Relaxed structures: I4/mmm In(001) on C2/m CuAl(11-2)

10 cells of In(001) on 2 of CuAl(11-2), with [100] along [1-10]; the film is strained by +3.2% and −4.7% in the plane and +2.0% along its normal. The learned potential PET-MAD placed the film on the substrate, for up to three pairs of terminations. DFT then relaxed up to 6 Å on each side of the interface, with the rest of the substrate held and the rest of the film rigid, and the same atoms of each slab alone.

The interface (Al50Cu50In50), relaxed in r2SCAN+rVV10:
150
Lattice="6.3022 0 0 0.0201 17.0715 0 0 0 35.84" pbc="T T F"
Al 3.729 8.333 6.566
Al 3.739 16.868 6.566
Cu 3.199 5.82 6.679
Cu 3.209 14.355 6.679
Al 1.278 7.46 6.766
Al 1.288 15.995 6.766
Al 1.531 3.224 6.973
Al 1.541 11.76 6.973
Cu 3.858 2.219 7.072
Al 5.266 4.297 7.063
Cu 3.868 10.755 7.072
Al 5.276 12.833 7.063
Al 6.042 1.057 7.373
Al 6.052 9.593 7.373
Cu 5.325 6.798 7.538
Cu 5.335 15.334 7.538
Cu 1.033 5.372 8.03
Cu 1.044 13.908 8.03
Al 2.221 1.096 8.505
Al 2.231 9.632 8.505
Cu 3.146 4.152 8.614
Cu 3.156 12.688 8.614
Al 3.09 6.616 9.005
Al 3.1 15.152 9.005
Cu 4.483 0.145 9.147
Cu 4.493 8.681 9.147
Al 4.819 2.637 9.351
Al 4.829 11.173 9.351
Cu 5.314 5.143 9.536
Cu 5.324 13.678 9.536
Al 0.372 7.294 9.571
Al 0.383 15.83 9.571
Al 1.15 3.696 9.958
Al 1.16 12.231 9.958
Cu 0.32 1.233 10.057
Cu 0.33 9.769 10.057
Cu 2.389 8.354 10.637
Cu 2.399 16.89 10.637
Cu 4.426 6.976 11.126
Cu 4.436 15.512 11.126
Al 3.626 4.461 11.169
Al 3.636 12.997 11.169
Al 4.406 0.922 11.543
Al 4.416 9.458 11.543
Cu 5.765 3.048 11.666
Cu 5.775 11.584 11.666
Al 6.196 5.558 11.829
Al 6.206 14.094 11.829
Cu 0.324 8.068 11.992
Cu 0.334 16.604 11.992
Al 1.673 1.658 12.116
Al 1.683 10.194 12.116
Cu 1.668 4.144 12.532
Al 2.45 6.661 12.505
Cu 1.678 12.679 12.532
Al 2.461 15.196 12.505
Cu 3.695 2.748 13.1
Cu 3.707 11.279 13.099
Cu 5.73 1.348 13.636
Cu 5.737 9.881 13.647
Al 4.944 7.369 13.668
Al 4.955 15.918 13.674
Al 5.712 3.828 14.063
Al 5.716 12.37 14.07
Cu 0.776 5.965 14.174
Cu 0.778 14.508 14.169
Al 1.205 8.461 14.371
Al 1.228 17.003 14.351
Cu 1.637 2.438 14.514
Cu 1.643 10.973 14.502
Al 2.992 13.111 14.636
Al 2.976 4.556 14.668
Al 3.75 1.04 15.022
Al 3.758 9.551 15.024
Cu 2.975 7.032 15.056
Cu 2.989 15.579 15.066
Cu 5.013 5.677 15.573
Cu 5.02 14.242 15.587
Cu 0.727 4.252 16.127
Cu 0.74 12.799 16.123
Al 6.263 1.714 16.162
Al 6.28 10.233 16.187
Al 0.749 6.721 16.606
Al 0.742 15.296 16.578
Cu 2.1 0.357 16.704
Cu 2.115 8.851 16.731
Al 2.506 11.351 16.878
Al 2.444 2.854 16.988
Cu 2.912 13.881 17.036
Cu 2.909 5.337 17.07
Al 4.302 7.454 17.16
Al 4.297 16.012 17.241
Al 4.932 3.842 17.347
Al 4.928 12.413 17.313
Cu 4.285 1.411 17.522
Cu 4.314 9.929 17.579
Cu 0.026 0.066 18.051
Cu 0.036 8.519 18.078
Cu 2.128 15.773 18.608
Cu 2.152 7.157 18.686
In 1.099 12.893 18.909
In 0.87 4.65 18.997
In 1.931 9.877 19.328
In 2.117 1.363 19.427
In 3.809 14.037 19.643
In 3.914 5.13 19.673
In 5.054 11.169 19.893
In 5.249 1.559 19.974
In 4.588 8.097 20.003
In 6.276 15.463 20.095
In 1.756 7.037 21.4
In 2.579 16.381 21.694
In 0.691 3.23 21.823
In 3.662 3.149 21.977
In 2.157 13.13 22.041
In 2.567 9.992 22.233
In 5.309 6.162 22.263
In 5.4 13.257 22.28
In 5.741 9.74 22.363
In 5.597 16.887 22.503
In 0.795 1.361 24.57
In 3.946 1.361 24.57
In 0.799 4.775 24.57
In 3.95 4.775 24.57
In 0.803 8.189 24.57
In 3.954 8.189 24.57
In 0.807 11.604 24.57
In 3.958 11.604 24.57
In 0.811 15.018 24.57
In 3.963 15.018 24.57
In 2.373 3.059 26.941
In 5.524 3.059 26.941
In 2.377 6.474 26.941
In 5.528 6.474 26.941
In 2.381 9.888 26.941
In 5.532 9.888 26.941
In 2.385 13.302 26.941
In 5.536 13.302 26.941
In 2.389 16.717 26.941
In 5.54 16.717 26.941
In 0.795 1.356 29.329
In 3.946 1.356 29.329
In 0.799 4.77 29.329
In 3.95 4.77 29.329
In 0.803 8.184 29.329
In 3.954 8.184 29.329
In 0.807 11.599 29.329
In 3.958 11.599 29.329
In 0.811 15.013 29.329
In 3.962 15.013 29.329

The strained slab of I4/mmm In(001) alone (In50), relaxed in r2SCAN+rVV10:
50
Lattice="6.3022 0 0 0.0201 17.0715 0 0 0 23.04" pbc="T T F"
In 0.695 1.355 6.766
In 3.845 1.351 6.759
In 3.855 4.746 6.755
In 0.701 4.767 6.754
In 0.715 8.171 6.78
In 3.869 8.19 6.76
In 0.747 11.588 6.759
In 3.893 11.605 6.778
In 0.691 15.025 6.77
In 3.841 15.012 6.763
In 2.283 3.053 9.138
In 5.448 6.446 9.148
In 5.435 3.045 9.154
In 2.306 6.466 9.159
In 2.324 9.884 9.154
In 5.472 9.883 9.152
In 2.322 13.298 9.152
In 5.476 13.296 9.156
In 2.307 16.72 9.158
In 5.459 16.709 9.151
In 0.864 1.365 11.527
In 4.015 1.365 11.527
In 0.868 4.779 11.527
In 4.019 4.779 11.527
In 0.872 8.194 11.527
In 4.023 8.194 11.527
In 0.876 11.608 11.527
In 4.027 11.608 11.527
In 0.88 15.022 11.527
In 4.031 15.022 11.527
In 2.442 3.064 13.898
In 5.593 3.064 13.898
In 2.446 6.478 13.898
In 5.597 6.478 13.898
In 2.45 9.893 13.898
In 5.601 9.893 13.898
In 2.454 13.307 13.898
In 5.605 13.307 13.898
In 2.458 16.721 13.898
In 5.609 16.721 13.898
In 0.864 1.36 16.286
In 4.015 1.36 16.286
In 0.868 4.774 16.286
In 4.019 4.774 16.286
In 0.872 8.189 16.286
In 4.023 8.189 16.286
In 0.876 11.603 16.286
In 4.027 11.603 16.286
In 0.88 15.017 16.286
In 4.031 15.017 16.286

The interface (Al50Cu50In50), relaxed in r2SCAN+rVV10:
150
Lattice="6.3022 0 0 0.0201 17.0715 0 0 0 35.84" pbc="T T F"
Cu 1.863 1.138 6.523
Cu 1.873 9.674 6.523
Al 1.709 3.488 6.902
Al 1.257 7.365 6.858
Al 3.765 8.29 6.854
Al 1.719 12.023 6.902
Al 1.267 15.9 6.858
Al 3.775 16.826 6.854
Cu 3.208 5.741 6.959
Cu 3.218 14.276 6.959
Cu 3.946 2.247 7.234
Cu 3.956 10.783 7.234
Al 5.293 4.324 7.309
Al 5.303 12.86 7.309
Al 6.083 1.038 7.655
Al 6.094 9.574 7.655
Cu 5.335 6.806 7.797
Cu 5.345 15.342 7.797
Cu 1.04 5.389 8.269
Cu 1.051 13.924 8.269
Cu 3.118 4.082 8.904
Cu 3.128 12.618 8.904
Al 2.361 1.5 8.993
Al 2.371 10.036 8.993
Al 3.103 6.582 9.262
Al 3.113 15.117 9.262
Cu 4.489 0.141 9.4
Cu 4.499 8.677 9.4
Al 4.886 2.647 9.562
Al 4.896 11.183 9.562
Cu 5.31 5.143 9.772
Al 0.384 7.286 9.821
Cu 5.32 13.679 9.772
Al 0.394 15.822 9.821
Al 1.127 3.74 10.224
Al 1.137 12.276 10.224
Cu 0.33 1.224 10.309
Cu 0.34 9.76 10.309
Cu 2.393 8.35 10.855
Cu 2.403 16.886 10.855
Al 3.638 4.455 11.405
Cu 4.431 6.975 11.376
Al 3.648 12.991 11.405
Cu 4.442 15.511 11.376
Al 4.406 0.922 11.794
Al 4.416 9.458 11.794
Cu 5.765 3.048 11.918
Cu 5.775 11.584 11.918
Al 6.196 5.558 12.081
Al 6.206 14.094 12.081
Cu 0.324 8.068 12.243
Cu 0.334 16.604 12.243
Al 1.673 1.658 12.367
Al 1.683 10.194 12.367
Cu 1.668 4.144 12.784
Al 2.45 6.661 12.756
Cu 1.678 12.679 12.784
Al 2.461 15.196 12.756
Cu 3.69 2.751 13.342
Cu 3.712 11.286 13.33
Cu 5.719 1.343 13.899
Al 4.945 7.368 13.931
Cu 5.746 9.881 13.898
Al 4.956 15.906 13.938
Al 5.7 3.831 14.326
Al 5.724 12.37 14.315
Cu 0.772 5.97 14.413
Cu 0.786 14.508 14.424
Al 1.221 8.471 14.604
Al 1.215 16.991 14.609
Cu 1.614 2.432 14.769
Cu 1.652 10.979 14.757
Al 2.971 4.559 14.932
Al 3.011 13.123 14.874
Al 3.731 1.039 15.276
Cu 2.966 7.044 15.33
Al 3.765 9.562 15.263
Cu 2.977 15.574 15.348
Cu 5.002 5.699 15.841
Cu 5.047 14.222 15.826
Al 6.248 1.655 16.441
Cu 0.74 4.279 16.379
Al 6.288 10.242 16.43
Cu 0.766 12.811 16.372
Al 0.729 6.758 16.824
Al 0.793 15.259 16.919
Cu 2.079 0.315 16.978
Cu 2.115 8.87 16.993
Al 2.546 11.391 17.092
Al 2.438 2.812 17.182
Cu 2.975 13.889 17.313
Al 4.889 3.803 17.419
Cu 2.872 5.356 17.369
Al 4.313 7.472 17.437
Al 4.326 16.011 17.42
Al 4.974 12.416 17.623
Cu 4.257 1.379 17.812
Cu 4.305 9.95 17.775
Cu 6.319 17.068 18.337
Cu 0.033 8.594 18.362
In 1.131 12.957 19.139
In 0.818 4.148 19.238
In 1.959 6.976 19.483
In 1.923 1.298 19.605
In 2.06 10.058 19.578
In 4.009 14.302 19.865
In 4.004 4.236 19.979
In 5.29 10.838 20.088
In 4.926 7.508 20.294
In 4.739 0.571 20.389
In 0.686 15.542 20.495
In 0.148 5.567 22
In 2.792 12.525 22.045
In 6.293 2.398 22.193
In 5.976 12.98 22.239
In 3.055 2.513 22.322
In 3.114 9.339 22.261
In 2.995 16.057 22.341
In 3.136 5.98 22.367
In 6.296 9.249 22.42
In 1.369 0.774 24.608
In 4.52 0.774 24.608
In 1.373 4.188 24.608
In 4.524 4.188 24.608
In 1.377 7.602 24.608
In 4.528 7.602 24.608
In 1.381 11.017 24.608
In 4.532 11.017 24.608
In 1.385 14.431 24.608
In 4.536 14.431 24.608
In 2.946 2.472 26.979
In 6.098 2.472 26.979
In 2.95 5.887 26.979
In 6.102 5.887 26.979
In 2.955 9.301 26.979
In 6.106 9.301 26.979
In 2.959 12.716 26.979
In 6.11 12.716 26.979
In 2.963 16.13 26.979
In 6.114 16.13 26.979
In 1.369 0.769 29.367
In 4.52 0.769 29.367
In 1.373 4.183 29.367
In 4.524 4.183 29.367
In 1.377 7.597 29.367
In 4.528 7.597 29.367
In 1.381 11.012 29.367
In 4.532 11.012 29.367
In 1.385 14.426 29.367
In 4.536 14.426 29.367

The interface (Al50Cu50In50), relaxed in r2SCAN+rVV10:
150
Lattice="6.3022 0 0 0.0201 17.0715 0 0 0 36" pbc="T T F"
Cu 6.159 2.553 6.518
Cu 6.169 11.089 6.518
Cu 1.83 1.187 6.903
Cu 1.84 9.723 6.903
Al 1.92 3.657 7.058
Al 1.931 12.193 7.058
Al 1.248 7.318 7.205
Al 1.259 15.854 7.205
Cu 3.179 5.827 7.347
Al 3.72 8.312 7.262
Cu 3.189 14.363 7.347
Al 3.73 16.847 7.262
Cu 3.994 2.217 7.612
Al 5.208 4.437 7.62
Cu 4.004 10.753 7.612
Al 5.218 12.973 7.62
Al 6.101 0.803 8.169
Cu 5.325 6.84 8.198
Al 6.111 9.339 8.169
Cu 5.336 15.376 8.198
Cu 1.034 5.375 8.682
Cu 1.044 13.911 8.682
Cu 3.105 4.062 9.264
Cu 3.116 12.597 9.264
Al 2.356 1.536 9.352
Al 2.366 10.071 9.352
Al 3.083 6.561 9.68
Al 3.093 15.097 9.68
Cu 4.448 0.136 9.828
Cu 4.458 8.672 9.828
Al 4.907 2.659 9.923
Al 4.917 11.195 9.923
Cu 5.301 5.136 10.14
Cu 5.311 13.671 10.14
Al 0.378 7.273 10.23
Al 0.388 15.809 10.23
Al 1.137 3.747 10.632
Al 1.147 12.282 10.632
Cu 0.333 1.229 10.703
Cu 0.343 9.765 10.703
Cu 2.388 8.36 11.246
Cu 2.398 16.895 11.246
Al 3.638 4.455 11.797
Cu 4.421 6.973 11.77
Al 3.648 12.991 11.797
Cu 4.431 15.508 11.77
Al 4.406 0.922 12.187
Al 4.416 9.458 12.187
Cu 5.765 3.048 12.31
Cu 5.775 11.584 12.31
Al 6.196 5.558 12.473
Al 6.206 14.094 12.473
Cu 0.324 8.068 12.636
Cu 0.334 16.604 12.636
Al 1.673 1.658 12.759
Al 1.683 10.194 12.759
Al 2.458 6.655 13.149
Cu 1.669 4.142 13.18
Cu 1.68 12.675 13.199
Al 2.467 15.186 13.152
Cu 3.698 2.749 13.73
Cu 3.71 11.284 13.751
Cu 5.725 1.34 14.284
Al 4.946 7.379 14.327
Cu 5.728 9.874 14.301
Al 4.95 15.911 14.314
Al 5.71 3.833 14.702
Al 5.719 12.369 14.724
Cu 0.775 5.969 14.793
Cu 0.778 14.511 14.799
Al 1.221 8.468 15.01
Al 1.211 17 15.028
Cu 1.629 2.443 15.145
Cu 1.625 10.972 15.154
Al 2.982 4.552 15.307
Al 2.985 13.081 15.351
Al 3.726 1.03 15.661
Cu 2.964 7.033 15.72
Al 3.742 9.576 15.706
Cu 2.977 15.568 15.712
Cu 5.016 5.675 16.212
Cu 5.036 14.268 16.253
Al 6.255 1.711 16.785
Cu 0.731 4.272 16.77
Al 6.292 10.131 16.844
Cu 0.76 12.835 16.756
Al 0.761 6.752 17.207
Al 0.804 15.301 17.269
Cu 2.051 0.339 17.414
Cu 2.099 8.817 17.46
Al 2.416 2.823 17.603
Cu 2.903 5.34 17.701
Al 2.347 11.308 17.667
Cu 2.898 13.875 17.749
Al 4.309 7.464 17.764
Al 4.854 12.317 17.75
Al 4.307 16.076 17.787
Al 4.929 3.812 17.979
Cu 4.272 1.418 18.126
Cu 4.306 9.919 18.226
In 0.036 0.484 19.449
In 0.057 8.243 19.532
In 0.928 4.731 19.558
In 0.172 11.298 19.845
In 5.667 14.376 19.788
In 2.43 15.415 19.981
In 4.108 5.506 20.123
In 2.999 8.651 20.242
In 2.852 1.931 20.312
In 3.163 12.162 20.266
In 1.285 6.735 22.127
In 4.3 17.053 22.212
In 1.071 0.134 22.35
In 1.18 3.515 22.358
In 4.425 3.54 22.443
In 4.607 10.373 22.359
In 1.281 13.756 22.361
In 4.54 7.095 22.548
In 1.399 10.328 22.526
In 4.473 13.821 22.553
In 2.959 1.819 24.781
In 6.11 1.819 24.781
In 2.963 5.234 24.781
In 6.114 5.234 24.781
In 2.967 8.648 24.781
In 6.118 8.648 24.781
In 2.971 12.062 24.781
In 6.122 12.062 24.781
In 2.975 15.476 24.781
In 6.126 15.476 24.781
In 1.381 0.104 27.151
In 4.533 0.104 27.151
In 1.385 3.518 27.151
In 4.537 3.518 27.151
In 1.389 6.932 27.151
In 4.541 6.932 27.151
In 1.393 10.347 27.151
In 4.545 10.347 27.151
In 1.397 13.761 27.151
In 4.549 13.761 27.151
In 2.958 1.814 29.539
In 6.11 1.814 29.539
In 2.963 5.229 29.539
In 6.114 5.229 29.539
In 2.967 8.643 29.539
In 6.118 8.643 29.539
In 2.971 12.057 29.539
In 6.122 12.057 29.539
In 2.975 15.471 29.539
In 6.126 15.471 29.539
